Relaxed point defects in PbS2 (I4/mcm)

Each is one defect in a periodic cell, named by the atoms that it adds and removes. Nearby atoms may have rearranged, and its site needn't be the most stable one. Unless it was free, the lattice is the bulk crystal's, which may come from another functional.

One S vacancy (Pb16S31), relaxed in r2SCAN:
47
Lattice="6.1527 6.1527 -7.5519 6.1527 6.1527 7.5519 6.1527 -6.1527 -7.5519" pbc="T T T"
Pb 12.203 0.22 -13.328
S 9.958 0.734 -11.311
S 13.03 2.327 -11.31
Pb 9.138 3.113 -9.461
Pb 15.294 3.091 -9.422
S 9.88 -0.821 -7.556
S 11.515 2.283 -7.556
S 6.898 3.811 -7.551
S 9.93 5.437 -7.563
S 16.04 5.366 -7.567
S 8.43 0.651 -7.538
S 12.989 3.737 -7.53
Pb 9.228 3.106 -5.661
Pb 15.384 3.104 -5.682
Pb 12.277 6.107 -5.683
Pb 6.107 0.136 -5.621
S 8.49 -0.725 -3.779
S 3.796 0.709 -3.773
S 9.964 0.729 -3.787
S 6.831 2.298 -3.781
S 13.031 2.324 -3.844
S 11.566 3.786 -3.806
S 8.489 5.398 -3.78
S 14.644 5.426 -3.809
S 12.987 8.456 -3.771
S 5.418 -2.357 -3.737
S 5.371 3.767 -3.73
S 9.951 6.86 -3.739
Pb 6.211 -0.027 -1.868
Pb 3.187 3.072 -1.924
Pb 6.261 6.103 -1.904
Pb 12.316 6.278 -1.935
Pb 12.313 0.204 -1.823
Pb 9.42 3.01 -1.781
S 8.439 0.686 0.017
S 2.322 0.768 0.009
S 5.413 2.377 -0.02
S 11.705 2.471 0.002
S 6.907 3.806 0.001
S 9.994 5.397 -0.019
S 8.52 6.861 0.005
S 11.588 8.495 -0.018
Pb 9.488 3.042 1.792
Pb 3.237 3.06 1.931
Pb 6.155 6.119 1.882
S 5.376 3.774 3.778
S 8.476 5.409 3.775
